Relaxed structures: I-42m Cu2CdSnS4(001) on Fm-3m CdF2(110)

2 cells of Cu2CdSnS4(001) on 3 of CdF2(110), with [010] along [001]; the film is strained by +2.6% and −3.2% in the plane and +0.5% along its normal. The learned potential PET-MAD placed the film on the substrate, for up to three pairs of terminations. DFT then relaxed up to 6 Å on each side of the interface, with the rest of the substrate held and the rest of the film rigid, and the same atoms of each slab alone.

The interface (40 Cd, 20 Cu, 60 F, 40 S and 10 Sn atoms), relaxed in r2SCAN+rVV10:
170
Lattice="0 5.3784 0 -11.4094 0 0 0 0 57.6" pbc="T T F"
F -11.406 1.417 6.521
F -7.603 1.417 6.521
F -3.8 1.417 6.521
F -7.609 3.964 6.515
F -3.805 3.964 6.515
F -0.002 3.964 6.515
Cd -9.507 2.69 6.712
Cd -5.704 2.69 6.712
Cd -1.9 2.69 6.712
Cd -7.607 5.378 8.362
Cd -3.804 5.378 8.362
Cd -0.001 5.378 8.362
F -9.508 1.318 8.494
F -5.705 1.318 8.494
F -1.901 1.318 8.494
F -9.51 4.059 8.497
F -5.707 4.059 8.497
F -1.903 4.059 8.497
F -7.607 1.342 10.342
F -3.804 1.342 10.342
F -0.001 1.342 10.342
F -7.608 4.034 10.342
F -3.805 4.034 10.342
F -0.002 4.034 10.342
Cd -9.509 2.689 10.378
Cd -5.706 2.689 10.378
Cd -1.903 2.689 10.378
Cd -7.606 0 12.243
Cd -3.803 0 12.243
Cd 0 0 12.243
F -9.508 1.345 12.243
F -5.705 1.345 12.243
F -1.902 1.345 12.243
F -9.508 4.034 12.243
F -5.705 4.034 12.243
F -1.902 4.034 12.243
F -7.606 1.345 14.145
F -3.803 1.345 14.145
F 0 1.345 14.145
Cd -9.508 2.689 14.145
Cd -5.705 2.689 14.145
Cd -1.902 2.689 14.145
F -7.606 4.034 14.145
F -3.803 4.034 14.145
F 0 4.034 14.145
Cd -7.606 0 16.047
Cd -3.803 0 16.047
Cd 0 0 16.047
F -9.508 1.345 16.047
F -5.705 1.345 16.047
F -1.902 1.345 16.047
F -9.508 4.034 16.047
F -5.705 4.034 16.047
F -1.902 4.034 16.047
F -7.606 1.345 17.948
F -3.803 1.345 17.948
F 0 1.345 17.948
Cd -9.508 2.689 17.948
Cd -5.705 2.689 17.948
Cd -1.902 2.689 17.948
F -7.606 4.034 17.948
F -3.803 4.034 17.948
F 0 4.034 17.948
Cd -0.007 0.004 19.823
F -9.555 1.343 19.842
F -9.457 4.028 19.847
F -5.72 4.025 19.836
F -1.921 4.046 19.843
Cd -7.6 5.372 19.82
Cd -3.801 5.378 19.843
F -5.657 1.34 19.854
F -1.917 1.36 19.855
F -7.617 1.322 21.634
F -11.372 4.026 21.641
F -3.863 4.052 21.732
F -3.755 1.355 21.822
F -0.072 1.365 21.765
Cd -9.501 2.677 21.759
Cd -5.688 2.668 21.753
Cd -1.914 2.723 21.762
F -7.54 3.99 21.79
F -1.852 4.24 23.418
Cd -11.352 0.015 23.534
F -5.873 1.249 23.537
F -9.416 1.306 23.561
F -9.603 4.025 23.615
Cd -7.682 5.311 23.561
Cd -3.785 0.03 23.658
F -5.511 3.95 23.823
F -1.93 1.456 23.892
Cu -6.095 2.639 25.402
Cu -1.082 2.413 25.578
S -10.851 1.044 26.03
S -7.729 4.006 25.964
S -4.778 1.091 26.178
S -2.314 4.05 26.224
Cd -9.278 2.545 27.381
Sn -6.346 5.231 27.557
Sn -0.766 5.2 27.658
Cd -3.529 2.539 27.828
S -7.813 1.177 29.002
S -10.684 3.887 29.06
S -5.11 3.929 29.203
S -2.023 1.136 29.262
Cu -9.241 5.242 30.266
Cu -3.576 5.205 30.318
Cu -6.475 2.468 30.35
Cu -0.639 2.599 30.371
S -10.63 1.231 31.523
S -4.926 1.231 31.523
S -7.892 3.836 31.523
S -2.187 3.836 31.523
Cd -6.409 5.223 33.04
Cd -0.704 5.223 33.04
Sn -9.26 2.533 33.057
Sn -3.556 2.533 33.057
S -7.882 1.222 34.577
S -2.178 1.222 34.577
S -10.639 3.845 34.575
S -4.935 3.845 34.575
Cu -6.409 2.534 35.76
Cu -0.704 2.534 35.76
Cu -9.262 5.222 35.797
Cu -3.557 5.222 35.797
S -10.744 1.147 36.98
S -5.039 1.147 36.98
S -7.778 3.92 36.98
S -2.074 3.92 36.98
Cd -9.261 2.533 38.497
Cd -3.556 2.533 38.497
Sn -6.408 5.222 38.514
Sn -0.703 5.222 38.514
S -7.787 1.155 40.032
S -2.082 1.155 40.032
S -10.735 3.911 40.034
S -5.03 3.911 40.034
Cu -9.261 5.223 41.217
Cu -3.557 5.223 41.217
Cu -6.409 2.533 41.254
Cu -0.705 2.533 41.254
S -10.63 1.231 42.437
S -4.926 1.231 42.437
S -7.892 3.836 42.437
S -2.187 3.836 42.437
Sn -9.26 2.533 43.971
Sn -3.556 2.533 43.971
Cd -6.409 5.223 43.954
Cd -0.704 5.223 43.954
S -7.882 1.222 45.491
S -2.178 1.222 45.491
S -10.639 3.845 45.489
S -4.935 3.845 45.489
Cu -6.404 2.529 46.668
Cu -0.7 2.529 46.668
Cu -9.257 5.216 46.721
Cu -3.552 5.216 46.721
S -10.733 1.155 47.876
S -5.029 1.155 47.876
S -7.777 3.909 47.877
S -2.072 3.909 47.877
Cd -9.258 2.532 49.448
Cd -3.553 2.532 49.448
Sn -6.404 5.222 49.406
Sn -0.699 5.222 49.406
S -7.867 1.014 50.953
S -2.162 1.014 50.953
S -10.636 4.061 50.953
S -4.931 4.061 50.953
Cu -6.405 2.544 51.057
Cu -0.701 2.544 51.057

The strained slab of I-42m Cu2CdSnS4(001) alone (10 Cd, 20 Cu, 40 S and 10 Sn atoms), relaxed in r2SCAN+rVV10:
80
Lattice="0 5.3784 0 -11.4094 0 0 0 0 38.4" pbc="T T F"
Cu -6.406 2.536 6.626
Cu -0.701 2.537 6.626
S -10.637 1.014 6.736
S -4.932 1.014 6.736
S -7.878 4.059 6.736
S -2.174 4.059 6.736
Cd -9.255 2.534 8.265
Cd -3.55 2.534 8.265
Sn -6.403 5.223 8.293
Sn -0.699 5.224 8.292
S -7.777 1.155 9.819
S -2.072 1.155 9.819
S -10.733 3.913 9.818
S -5.029 3.912 9.819
Cu -6.402 2.533 11.037
Cu -0.697 2.533 11.037
Cu -9.254 5.222 10.987
Cu -3.55 5.221 10.987
S -10.624 1.23 12.214
S -4.919 1.23 12.214
S -7.885 3.836 12.214
S -2.18 3.836 12.214
Sn -9.254 2.532 13.747
Sn -3.549 2.532 13.747
Cd -6.402 5.222 13.731
Cd -0.697 5.222 13.731
S -7.876 1.221 15.267
S -2.171 1.221 15.267
S -10.633 3.844 15.265
S -4.928 3.844 15.265
Cu -6.402 2.533 16.45
Cu -0.698 2.533 16.45
Cu -9.255 5.221 16.488
Cu -3.55 5.221 16.488
S -10.737 1.146 17.671
S -5.033 1.146 17.671
S -7.772 3.919 17.671
S -2.067 3.919 17.671
Cd -9.254 2.533 19.188
Cd -3.55 2.533 19.188
Sn -6.401 5.221 19.204
Sn -0.697 5.221 19.204
S -7.78 1.155 20.722
S -2.076 1.155 20.722
S -10.728 3.91 20.724
S -5.023 3.91 20.724
Cu -6.403 2.532 21.945
Cu -0.698 2.532 21.945
Cu -9.255 5.223 21.907
Cu -3.55 5.223 21.907
S -10.624 1.23 23.128
S -4.919 1.23 23.128
S -7.885 3.836 23.128
S -2.18 3.836 23.128
Cd -6.402 5.222 24.645
Cd -0.697 5.222 24.645
Sn -9.254 2.532 24.661
Sn -3.549 2.532 24.661
S -7.876 1.221 26.181
S -2.171 1.221 26.181
S -10.633 3.844 26.179
S -4.928 3.844 26.179
Cu -6.398 2.528 27.359
Cu -0.693 2.528 27.359
Cu -9.25 5.215 27.411
Cu -3.545 5.215 27.411
S -10.727 1.154 28.566
S -5.022 1.154 28.566
S -7.771 3.908 28.567
S -2.066 3.908 28.567
Cd -9.251 2.532 30.138
Cd -3.546 2.532 30.138
Sn -6.397 5.221 30.096
Sn -0.693 5.221 30.096
S -7.86 1.013 31.644
S -2.156 1.013 31.644
S -10.629 4.06 31.643
S -4.925 4.06 31.643
Cu -6.399 2.543 31.747
Cu -0.694 2.543 31.747
